Relaxed surfaces of Ge3Se3P7 (P21)

Miller indices refer to the conventional cell with roughly a = 23.0 Å, b = 4.5 Å, c = 11.1 Å, beta = 90.0°. A slab's termination, or an adsorbate's site, needn't be the most stable one. Unless it was free, the lattice is the bulk crystal's, which may come from another functional.

A (001) slab (12 Ge, 28 P and 12 Se atoms), relaxed in r2SCAN+rVV10 with the first 26 atoms held:
52
Lattice="4.4783 0 0 0 22.9806 0 0 0 21.836" pbc="T T F"
P 2.851 0.824 9.084
P 1.354 2.449 9.084
P 2.797 4.115 9.083
P 1.278 5.722 9.076
P 2.716 7.392 9.083
P 1.21 9.013 9.071
P 2.669 10.67 9.087
P 1.195 12.317 9.07
P 2.686 13.95 9.085
P 1.239 15.616 9.073
P 2.755 17.226 9.082
P 1.319 18.897 9.08
P 2.831 20.509 9.084
P 1.374 22.164 9.086
Ge 2.692 0.958 12.274
Ge 2.74 4.797 12.284
Ge 2.816 8.632 12.279
Ge 2.838 12.442 12.275
Ge 2.78 16.263 12.285
Ge 2.709 20.105 12.279
Se 4.423 2.866 12.376
Se 0.018 6.695 12.386
Se 0.078 10.531 12.405
Se 0.055 14.367 12.397
Se 4.455 18.201 12.378
Se 4.406 22.026 12.376
P 3.615 0.816 6.967
P 0.588 2.467 6.967
P 3.568 4.084 6.968
P 0.52 5.752 6.961
P 3.495 7.367 6.974
P 0.456 9.032 6.961
P 3.452 10.665 6.98
P 0.441 12.31 6.961
P 3.467 13.966 6.977
P 0.484 15.588 6.961
P 3.531 17.257 6.97
P 0.557 18.87 6.963
P 3.598 20.533 6.967
P 0.605 22.158 6.969
Se 2.282 12.45 14.747
Se 2.156 0.955 14.762
Se 2.199 4.778 14.764
Se 2.264 8.611 14.752
Se 2.233 16.287 14.76
Se 2.171 20.115 14.764
Ge 0.455 2.879 14.859
Ge 0.517 6.716 14.862
Ge 0.566 10.537 14.875
Ge 0.548 14.352 14.87
Ge 0.482 18.183 14.859
Ge 0.439 22.021 14.86

A (102) slab (24 Ge, 56 P and 24 Se atoms), relaxed in r2SCAN+rVV10 with the first 52 atoms held:
104
Lattice="4.4783 0 0 0 47.288 0 0 0 27.9058" pbc="T T F"
Se 0.078 15.192 11.471
Se 2.184 25.067 11.53
P 3.434 38.994 11.56
P 1.319 0.205 11.677
Ge 2.816 13.317 11.796
P 0.446 37.403 11.929
Ge 0.501 23.211 12.072
P 2.755 45.87 12.073
P 3.479 35.787 12.333
Se 0.018 11.459 12.355
Se 2.257 21.342 12.42
P 1.239 44.303 12.443
Ge 2.74 9.59 12.703
P 0.516 34.219 12.703
P 2.686 42.686 12.846
Ge 0.577 19.484 12.98
P 3.558 32.596 13.099
Se 4.423 7.735 13.246
P 1.195 41.095 13.216
Se 2.317 17.609 13.304
P 0.592 31.028 13.474
Ge 2.692 5.856 13.596
P 2.669 39.499 13.619
Ge 0.599 15.783 13.88
P 3.613 29.419 13.86
P 1.21 37.884 13.994
Se 4.406 4.021 14.145
Se 2.294 13.882 14.214
P 0.612 27.825 14.248
P 2.716 36.312 14.387
Ge 2.709 2.132 14.503
P 3.593 26.246 14.631
Ge 0.541 12.067 14.769
P 1.278 34.687 14.773
Se 4.455 0.305 15.047
P 0.558 24.627 15.024
Se 2.216 10.16 15.134
P 2.797 33.126 15.157
P 3.517 23.067 15.408
Ge 2.78 45.687 15.412
P 1.354 31.508 15.55
Ge 0.47 8.334 15.678
P 0.476 21.441 15.794
P 2.851 29.929 15.933
Se 2.166 6.444 16.036
Se 0.055 43.871 15.967
P 3.449 19.869 16.187
P 1.374 28.335 16.321
Ge 2.838 41.971 16.301
Ge 0.453 4.609 16.585
P 0.43 18.255 16.562
P 2.831 26.725 16.707
Se 4.345 33.82 6.866
Ge 2.618 32.048 7.262
Se 4.35 30.112 7.845
Ge 2.665 28.21 8.206
Se 4.392 26.375 8.754
P 0.518 3.077 9.082
Ge 2.694 24.473 9.118
Ge 0.016 34.1 9.197
P 3.555 1.413 9.311
P 4.018 5.07 9.34
P 0.54 47.057 9.616
Se 4.441 22.649 9.655
Se 2.098 32.588 9.734
Ge 2.756 20.74 10.018
P 3.538 45.444 10.007
Ge 0.414 30.612 10.23
P 0.489 43.802 10.388
P 2.357 5.263 10.565
Se 0.03 18.924 10.569
Se 2.154 28.778 10.632
P 3.468 42.221 10.788
Ge 2.818 17.017 10.905
P 1.352 3.37 11.129
Ge 0.446 26.933 11.176
P 0.433 40.595 11.164
P 2.844 1.773 11.39
Se 0.045 40.019 16.803
Se 2.173 2.731 16.929
P 3.423 16.649 16.941
P 1.331 25.15 17.074
P 0.392 15.024 17.313
Ge 2.419 38.511 17.313
Ge 0.484 0.855 17.469
P 2.76 23.527 17.474
P 3.392 13.423 17.684
P 1.256 21.95 17.842
Se 2.237 46.268 17.818
P 0.418 11.839 17.997
P 2.692 20.326 18.247
P 3.396 10.255 18.284
Ge 0.569 44.381 18.386
P 1.206 18.726 18.614
Se 2.281 42.48 18.677
P 4.445 8.375 18.783
P 2.654 17.1 18.999
Ge 0.564 40.536 19.277
P 1.183 15.482 19.365
Se 2.294 38.763 19.648
P 2.631 13.844 19.752
P 1.606 8.557 20.04
P 1.14 12.223 20.067
P 2.565 10.549 20.333

A (10-2) slab (24 Ge, 56 P and 24 Se atoms), relaxed in r2SCAN+rVV10 with the first 58 atoms held:
104
Lattice="4.4783 0 0 0 47.288 0 0 0 28.3898" pbc="T T F"
P 3.479 6.098 11.205
Ge 2.816 31.032 11.265
P 1.374 44.935 11.344
Ge 0.453 21.098 11.542
P 0.446 7.72 11.585
P 2.851 46.53 11.728
Se 0.078 32.848 11.833
Se 2.166 22.981 11.893
P 3.434 9.304 11.984
P 1.354 0.821 12.11
Ge 2.838 34.736 12.156
P 0.43 10.908 12.355
Ge 0.47 24.825 12.439
P 2.797 2.441 12.501
Se 0.055 36.578 12.728
P 3.449 12.516 12.76
Se 2.216 26.698 12.79
P 1.278 4.004 12.872
P 0.476 14.093 13.129
Ge 2.78 38.447 13.065
P 2.716 5.626 13.272
Ge 0.541 28.561 13.337
P 3.517 15.715 13.53
P 1.21 7.204 13.642
Se 4.455 40.309 13.612
Se 2.294 30.429 13.673
P 0.558 17.279 13.901
P 2.669 8.811 14.046
Ge 2.709 42.183 13.963
Ge 0.599 32.272 14.246
P 3.593 18.898 14.292
P 1.195 10.416 14.418
Se 4.406 44.027 14.509
Se 2.317 34.159 14.568
P 0.612 20.477 14.673
P 2.686 12 14.816
Ge 2.692 45.91 14.859
P 3.613 22.072 15.057
Ge 0.577 35.976 15.137
P 1.239 13.622 15.197
Se 4.423 0.452 15.407
P 0.592 23.68 15.45
Se 2.257 37.883 15.489
P 2.755 15.185 15.584
Ge 2.74 2.351 15.773
P 3.558 25.246 15.833
P 1.319 16.809 15.975
Ge 0.501 39.705 16.034
P 0.516 26.871 16.223
Se 0.018 4.172 16.318
P 2.831 18.375 16.358
Se 2.184 41.603 16.4
P 3.479 28.434 16.611
Ge 2.816 6.08 16.67
P 1.374 19.983 16.75
Ge 0.453 43.433 16.948
P 0.446 30.056 16.991
P 2.851 21.578 17.134
P 3.623 37.301 7.552
P 0.113 35.302 7.755
P 0.593 38.945 7.815
P 3.591 40.565 8.14
P 0.581 42.188 8.496
Ge 2.222 20.112 8.849
P 3.615 43.812 8.896
Se 4.324 21.698 9.045
P 1.777 35.088 8.958
P 0.611 45.41 9.279
Ge 2.661 23.66 9.528
P 2.771 36.964 9.594
P 3.617 47.007 9.664
P 1.287 38.555 9.888
Se 4.419 25.449 10.012
P 0.588 1.33 10.053
P 2.812 40.12 10.205
P 3.567 2.902 10.437
Ge 2.721 27.334 10.391
P 1.352 41.735 10.556
P 0.513 4.531 10.822
Se 0.013 29.132 10.924
P 2.837 43.321 10.949
Se 2.084 19.283 11.05
Se 0.084 7.898 17.228
Se 2.163 45.323 17.281
P 1.362 23.165 17.503
Ge 2.866 9.805 17.56
P 3.916 31.886 17.723
Ge 0.455 47.166 17.824
P 2.795 24.787 17.899
Se 0.075 11.641 18.129
Se 2.203 1.745 18.178
P 1.302 26.375 18.277
Ge 2.819 13.638 18.48
Ge 0.517 3.601 18.728
P 2.767 27.984 18.663
P 2.261 31.618 18.923
Se 0.044 15.382 18.973
P 1.312 29.606 19.004
Se 2.271 5.463 19.067
Ge 0.573 7.304 19.625
Se 2.312 9.177 19.968
Ge 0.574 10.98 20.473
Se 2.249 12.962 20.949
Ge 0.155 14.535 21.178
